Relaxed structures from a DFT study of interstitial H near the interface of amorphous Al2O3 on amorphous InGa3Zn2O8

They can include metastable forms and reference structures, such as a clean host or a free molecule. Learned potentials proposed many of the starting structures, and made any amorphous part.

A periodic cell (Al104Ga60HIn20O316Zn40, charge +1), relaxed in HSE06:
541
Lattice="11 11 0 -11 11 0 0 0 25.3497" pbc="T T T"
Ga -2.635 3.957 0.215
O -3.154 9.367 0.207
O 7.872 9.357 0.216
O 0.274 9.919 0.277
Ga -2.665 14.953 0.27
O 0.276 20.894 0.272
In 2.518 3.905 0.401
In 2.533 14.893 0.399
O -5.426 7.194 0.607
Zn -3.53 11.294 0.631
O 5.615 7.191 0.705
Zn 7.543 11.303 0.702
Zn -7.431 11.698 0.676
Zn 3.595 11.676 0.679
Ga -1.431 9.1 0.925
Ga -5.471 16.25 0.945
Ga 5.538 16.24 0.935
Ga -1.415 20.08 0.922
Ga 3.421 7.341 0.983
Ga 3.467 18.342 0.952
O -2.068 5.516 1.125
O 3.675 5.474 1.109
O -2.042 16.51 1.114
O 3.684 16.468 1.097
In -0.036 6.2 1.229
O 1.497 7.723 1.171
O -5.21 14.196 1.192
O 5.8 14.19 1.186
In -0.001 17.203 1.245
O 1.538 18.724 1.152
O -2.031 2.879 1.592
O -2.004 13.875 1.608
O 0.326 0.994 1.73
Zn -0.081 2.884 1.655
O -7.718 10.125 1.735
O 0.344 12.012 1.743
O -8.041 13.317 1.674
O 2.981 13.305 1.671
Zn -0.057 13.896 1.67
O 3.271 10.122 1.75
Zn -9.561 9.692 1.883
Zn 1.428 9.69 1.893
O -2.024 10.549 2.129
O 8.979 10.535 2.141
O -4.724 11.364 2.179
O 6.283 11.353 2.189
O 0.723 4.491 2.34
O -1.13 7.809 2.324
O 0.759 15.496 2.337
O -1.116 18.796 2.324
Ga -4.956 13.106 2.612
Ga 6.049 13.099 2.606
O -7.051 7.822 2.729
O 3.926 7.817 2.747
O -5.016 5.54 2.76
Zn -2.702 6.427 2.76
O -5.016 16.517 2.779
Zn -2.696 17.401 2.767
O -3.762 8.021 3.055
O 7.252 7.996 3.098
Ga -0.724 11.396 3.13
Ga 10.287 11.382 3.135
Zn -2.329 3.681 3.278
Ga -5.382 7.308 3.339
Ga 5.611 7.296 3.312
Zn -2.287 14.639 3.321
Ga -7.144 9.893 3.446
Ga 3.845 9.886 3.46
In -3.71 10.025 3.452
In 7.287 10.005 3.47
Ga -8.177 13.031 3.46
Ga 2.832 13.026 3.456
O 0.366 9.854 3.593
O 0.378 20.842 3.592
O 4.659 13.55 3.848
O 0.945 6.745 3.888
O -3.723 13.439 3.941
O 7.28 13.442 3.936
O -6.349 13.55 3.856
Zn -6.224 15.587 3.914
Zn 4.785 15.587 3.894
O 0.953 17.741 3.87
Ga -0.297 8.092 3.961
Ga -0.289 19.086 3.967
Ga 1.252 4.833 4.072
O -8.133 11.364 4.13
O 2.87 11.368 4.144
Ga 1.274 15.833 4.077
O -0.997 1.83 4.284
O -2.325 5.253 4.297
Zn 2.801 7.143 4.293
O -1.009 12.857 4.279
O -2.309 16.235 4.307
Zn 2.81 18.147 4.258
O 5.419 9.748 4.381
O -5.575 9.754 4.377
O 1.752 2.966 4.575
O 1.767 13.97 4.571
O 3.112 16.228 4.649
O 3.095 5.216 4.661
O -2.38 10.679 4.946
O -8.032 8.918 4.999
O 2.954 8.924 5.013
O 8.621 10.664 4.954
O 5.131 7.214 5.139
Zn -9.391 10.332 5.118
Zn 1.595 10.345 5.117
O -5.845 7.221 5.153
Ga -2.707 12.515 5.224
Ga 8.305 12.512 5.209
O -0.977 8.031 5.635
Ga -5.535 13.456 5.567
Ga 5.483 13.457 5.554
O -5.099 15.259 5.625
O 5.902 15.265 5.606
O -0.943 19.029 5.652
O 0.514 4.71 5.813
O 0.53 15.713 5.816
Zn -0.308 2.921 5.864
Zn -0.313 13.931 5.878
Ga 4.61 8.843 5.961
Ga -6.382 8.853 5.959
O -4.371 12.158 6.118
O 6.642 12.157 6.116
In -3.202 4.987 6.203
In -3.197 15.981 6.216
Zn 4.805 5.867 6.421
Zn 4.798 16.86 6.414
O -2.254 2.86 6.489
In 2.429 3.879 6.514
O -2.253 13.855 6.506
In 2.44 14.861 6.515
Zn -0.262 6.344 6.589
Zn -0.238 17.338 6.617
In -1.898 9.578 6.706
In 9.114 9.567 6.712
O 0.58 10.306 6.705
O -6.972 13.444 6.739
O 4.05 13.444 6.73
O 0.63 21.296 6.727
O -6.466 10.442 6.985
O 4.547 10.43 6.984
O -3.916 9.176 7.235
O 7.101 9.167 7.243
Ga -4.695 10.822 7.387
Ga 6.313 10.812 7.378
O 0.95 2.497 7.454
O -1.824 5.727 7.465
O 1.311 7.074 7.489
O 0.953 13.491 7.455
O -1.809 16.718 7.473
O 1.313 18.065 7.556
O 3.619 5.094 7.735
O -4.697 6.002 7.654
O 3.616 16.086 7.728
O -4.689 17.008 7.655
O -6.774 8.045 7.765
O 4.229 8.037 7.772
Ga 0.846 8.767 7.792
Zn -9.493 11.642 7.761
Zn 1.49 11.617 7.769
Ga 0.868 19.769 7.828
O -2.162 11.264 8.092
O 8.857 11.262 8.077
Ga -6.575 12.921 8.449
Ga 4.441 12.914 8.439
O -0.899 8.872 8.485
In -2.96 13.226 8.504
In 8.037 13.214 8.47
O -0.883 19.894 8.513
Zn 2.875 6.713 8.687
Ga -7.133 9.777 8.657
Ga 3.868 9.772 8.658
O -4.889 12.174 8.7
O 6.123 12.158 8.698
Zn 2.901 17.699 8.721
In -4.833 7.816 8.778
In 6.19 7.814 8.788
O 2.047 9.506 8.919
O -7.864 11.727 8.895
O 3.148 11.726 8.87
Ga 5.447 15.823 8.95
O -8.931 9.468 8.984
Ga -5.549 15.829 8.952
O -3.881 3.982 9.072
O -3.873 14.999 9.075
Ga 0.363 2.742 9.233
Zn -2.222 5.126 9.237
Ga 0.368 13.754 9.229
Zn -2.204 16.151 9.256
O -1.363 3.208 9.52
O -5.527 9.703 9.633
O 5.485 9.688 9.629
O -1.349 14.23 9.552
O 4.479 14.288 9.648
O 0.26 0.868 9.695
O 0.253 11.876 9.694
O -6.522 14.296 9.656
Ga -1.412 10.947 9.794
Ga 9.602 10.922 9.777
O 1.612 3.948 9.852
Ga -1.521 7.917 9.923
O 1.604 14.956 9.875
O -6.148 6.286 9.956
O 4.875 6.298 9.965
O -3.235 7.304 9.98
O -3.185 18.263 9.965
Ga -1.476 18.909 9.952
O -0.923 6.25 10.331
Zn -9.094 11.016 10.37
Zn 1.929 11.039 10.352
O -0.851 17.253 10.364
O 2.144 6.917 10.645
Zn 6.295 11.238 10.566
Zn -4.706 11.262 10.557
O -2.781 12.027 10.572
O 8.225 11.991 10.568
Ga 3.08 3.348 10.846
Ga 3.081 14.322 10.836
O 2.263 17.884 10.768
O -1.238 9.478 10.999
O -1.206 20.477 11.017
In 0.74 5.429 11.154
In 0.778 16.406 11.25
O 2.988 9.799 11.339
O -8.046 9.829 11.426
O 2.433 12.727 11.516
O -8.56 12.759 11.568
In -1.874 2.586 11.661
Zn -3.258 6.314 11.745
In -1.84 13.61 11.693
Ga 4.306 17.38 11.744
Ga 4.416 6.378 11.757
Zn -3.19 17.304 11.76
Ga 2.193 8.294 11.911
O -0.066 3.574 11.969
Ga 2.23 19.3 12.023
O 3.568 4.667 12.05
O -5.641 12.039 12.082
O 5.328 12.024 12.072
O -0.028 14.573 12.089
O 3.543 15.631 12.059
O -2.816 4.467 12.152
O -2.822 15.447 12.158
O -5.015 6.913 12.402
O 6.057 6.924 12.414
Zn -7.322 11.244 12.51
Zn 3.683 11.151 12.53
O -0.714 12.062 12.822
Ga 1.068 12.511 12.805
O -0.67 1.11 12.865
Ga 1.118 1.523 12.906
Ga -1.179 9.097 12.853
Ga -1.146 20.084 12.868
O 3.483 7.469 12.992
O -2.592 7.893 12.968
O 0.606 8.324 12.985
O -2.505 18.832 12.974
O 0.624 19.31 13.036
O 3.481 18.435 13.108
O 0.632 5.651 13.273
Ga 6.194 12.854 13.424
O 0.728 16.635 13.359
O 1.975 11.037 13.514
Ga -4.806 12.847 13.467
Ga -4.356 8.218 13.55
Ga 6.74 8.24 13.553
O -8.937 11.113 13.648
O -2.964 13.086 13.646
O 8.04 13.114 13.613
Al 0.042 4.067 13.674
O -4.998 14.654 13.729
O 5.995 14.661 13.718
Al -3.177 4.086 13.837
Zn 4.136 4.163 13.787
O 6.579 10.033 13.791
Zn 4.125 15.143 13.789
O -4.733 9.974 13.919
Al -3.171 15.086 13.851
Al 0.15 15.055 13.856
O 1.356 13.77 14.05
O 1.288 2.899 14.078
Al 0.716 7.058 14.266
Al 0.748 18.061 14.332
O -1.318 10.02 14.446
O 9.72 10.024 14.444
H -6.72 9.67 14.523
O -1.453 4.052 14.606
Ga -1.575 11.938 14.587
Ga 9.463 11.949 14.596
O -1.465 15.021 14.609
O -3.499 5.6 14.804
Al 3.757 7.501 14.828
O -3.489 16.602 14.813
O 4.226 5.721 15.036
Al -7.217 7.475 14.997
O -7.511 9.314 14.96
O 5.798 7.615 15.109
O 3.406 9.299 15.099
Al 2.039 10.461 15.147
O 5.535 12.347 15.128
O 4.202 16.677 15.106
O -5.232 7.571 15.155
O -5.516 12.359 15.164
O 2.102 6.8 15.267
O -0.661 7.282 15.305
Al -8.861 10.514 15.307
Al 6.504 10.835 15.326
Al -4.606 10.829 15.443
O 2.106 17.826 15.389
O -0.649 18.273 15.35
O 3.306 3.466 15.518
O 3.317 14.403 15.515
Al -5.104 16.796 15.646
Al -5.104 5.748 15.656
Al -2.204 6.479 15.725
Al 1.499 13.49 15.819
Al -2.213 17.489 15.754
O -0.435 1.927 15.899
Al 1.458 2.573 15.854
Al 2.571 5.153 15.9
Al -1.02 8.989 15.941
O -2.977 11.35 15.928
O 8.093 11.381 15.914
O -0.452 12.892 15.88
O 0.844 15.273 15.89
Al 2.541 16.091 15.873
Al -1.017 19.992 15.932
O 0.707 9.642 16.029
O 0.736 20.639 16.025
O 0.87 4.314 16.141
O -2.695 8.2 16.114
O 2.322 11.938 16.052
O -8.669 12.062 16.076
O -2.696 19.216 16.102
Al -6.205 13.722 16.193
Al 4.825 13.68 16.175
Al -1.124 3.587 16.404
Al -1.152 14.549 16.384
O 5.785 9.802 16.532
O -5.151 15.133 16.504
O 5.863 15.099 16.51
O -5.294 9.746 16.633
Al -4.35 8.187 16.744
Al 4.119 9.358 16.738
Al 6.634 8.212 16.751
O -1.963 5.19 16.941
O -1.956 16.17 16.95
O -2.833 2.872 16.957
O 4.114 7.65 17.019
O -2.845 13.857 16.969
O -6.977 7.667 17.079
O -4.273 6.355 17.202
O -4.246 17.37 17.189
Al -3.613 4.407 17.379
Al -3.625 15.407 17.373
O -8.112 10.22 17.456
Al -2.97 12.193 17.497
Al 8.053 12.215 17.481
O 2.709 5.33 17.639
Al -6.687 9.304 17.61
O 2.959 10.191 17.643
O 2.635 16.239 17.62
O 4.391 12.927 17.669
O -6.606 12.964 17.692
O 1.611 2.569 17.835
Al 1.21 9.617 17.761
O 1.626 13.551 17.768
Al 1.157 20.624 17.767
Al 2.77 12.014 17.914
Al -8.26 12.073 17.914
O -0.721 9.12 18.1
Al 2.835 17.904 18.134
O -0.737 20.124 18.1
O -0.628 3.479 18.23
Al 1.253 4.372 18.243
Al 2.959 6.996 18.171
O 1.49 7.963 18.243
O -0.577 14.477 18.2
O 6.631 11.611 18.338
Al 1.239 15.311 18.34
O 1.462 18.98 18.287
O -4.378 11.582 18.373
O -1.526 11.831 18.449
O -4.11 8.499 18.499
O 6.928 8.525 18.479
O 9.451 11.826 18.489
Al 0.024 12.801 18.52
Al 0.006 1.828 18.561
O 0.196 5.756 18.576
O -10.026 11.21 18.585
O 0.987 11.203 18.579
O 0.211 16.747 18.579
Al -3.661 6.798 18.949
Al -1.45 16.067 18.938
Al -3.68 17.822 18.946
Al -1.437 5.068 18.966
Al -0.161 7.448 18.962
Al -0.19 18.441 18.977
O -3.406 4.783 19.098
O -1.923 6.873 19.105
O -3.407 15.752 19.096
O -1.931 17.861 19.088
Al -5.765 12.529 19.219
Al 5.227 12.538 19.214
Al -1.396 10.286 19.329
Al 9.546 10.262 19.341
O -6.329 9.35 19.393
Al 6.469 10.052 19.392
Al -4.501 9.981 19.538
O -7.548 11.906 19.637
O 4.816 9.346 19.651
O 3.483 11.925 19.674
O 3.533 17.772 19.744
O 3.555 6.816 19.799
O 1.937 4.278 20.047
O -4.96 6.42 20.111
O 6.042 6.406 20.1
O 6.062 13.891 20.13
O 1.947 15.25 20.073
O 8.057 10.079 20.226
O -2.875 10.203 20.224
O 0.574 12.899 20.234
O -4.924 13.829 20.193
O 0.546 1.892 20.272
Al -6.05 7.791 20.535
Al -9.929 11.154 20.474
Al 1.11 11.156 20.468
Al -4.775 15.649 20.532
Al 6.233 15.672 20.528
Al 4.997 7.819 20.64
O -8.808 9.744 20.576
O 2.205 9.743 20.599
O -5.316 11.37 20.605
O 5.803 11.449 20.625
O -1.128 4.712 20.687
O 0.282 7.504 20.678
Al -7.133 10.493 20.691
Al 3.881 10.458 20.683
O -1.114 15.722 20.666
O 0.252 18.476 20.699
Al 3.019 5.491 20.807
O -0.43 10.329 20.768
Al 3.028 16.473 20.814
O -0.466 21.303 20.765
Al 1.378 3.066 21.218
O -4.68 8.818 21.2
Al 1.404 14.017 21.243
O 4.445 4.574 21.37
O 4.45 15.568 21.367
Al 0.139 5.838 21.536
Al 1.818 8.157 21.535
Al 6.669 12.798 21.478
Al 0.149 16.808 21.547
Al 1.802 19.16 21.514
O 6.353 8.567 21.593
Al -4.322 12.694 21.562
O -7.279 8.265 21.803
O 1.897 6.26 21.929
O 3.685 8.22 21.889
Al 7.705 9.552 21.884
Al -3.302 9.672 21.867
O 1.915 17.272 21.92
O -3.723 4.859 22.022
O 8.344 13.332 21.974
O -2.647 13.385 21.962
O -3.734 15.887 22.036
Al -2.039 4.197 22.138
Al -2.058 15.238 22.097
O -8.256 13.456 22.237
O -9.921 11.382 22.272
O 1.106 11.431 22.264
O 2.779 13.445 22.252
O 0.493 3.996 22.393
O 0.524 14.99 22.39
O 4.011 10.934 22.485
O -7.046 10.95 22.495
Al -0.285 10.226 22.585
Al -6.794 14.371 22.648
Al -0.292 21.163 22.584
O -1.844 9.12 22.717
O -3.928 11.144 22.736
Al 4.23 14.369 22.651
O -1.806 20.023 22.705
O -1.115 6.073 22.767
O 7.198 11.084 22.841
O 5.717 13.436 22.84
O -1.13 16.954 22.819
O -5.313 13.431 22.857
O 0.884 8.854 23.034
Al -8.473 11.846 23.042
Al 2.579 11.821 23.042
O 0.909 19.819 23.023
O -5.887 6.44 23.265
Al -4.339 5.772 23.413
O 5.064 6.394 23.426
Al -6.715 7.927 23.425
Al -4.364 16.781 23.434
Al -1.662 7.517 23.521
Al 4.286 7.921 23.486
Al -5.567 10.848 23.498
Al 5.469 10.807 23.519
Al 8.519 12.34 23.458
Al -1.668 18.447 23.55
Al -2.224 12.764 23.576
O -1.687 3.799 23.935
O 10.018 11.458 23.869
O -0.925 11.578 23.893
O -1.661 14.609 23.932
O -3.351 7.149 23.955
O -5.493 9.144 24.001
O -3.344 18.111 24.022
Al 0.079 3.981 24.064
O 5.469 9.146 24.135
Al 0.111 14.992 24.063
O -6.905 14.47 24.412
O 4.122 14.489 24.406
O -8.023 8.035 24.593
O 2.955 8.046 24.637
O -8.864 11.572 24.697
O 2.164 11.562 24.695
O -4.309 4.618 24.815
Al 1.117 8.417 24.776
Al -5.247 13.587 24.764
Al 5.77 13.58 24.763
O -4.295 15.603 24.824
Al 1.136 19.395 24.767
O -5.817 11.844 24.928
O 5.175 11.858 24.902
O -3.426 12.939 24.87
O 7.584 12.902 24.858
O 0.961 5.157 25.013
O -0.676 7.739 24.982
Al -4.349 8.207 25.002
O 0.973 16.178 25.002
O -0.647 18.701 24.977
O 0.538 2.599 25.061
Al 6.657 8.194 25.053
O 0.606 13.629 25.078
Al 0.424 0.756 25.22
Al 0.467 11.772 25.238
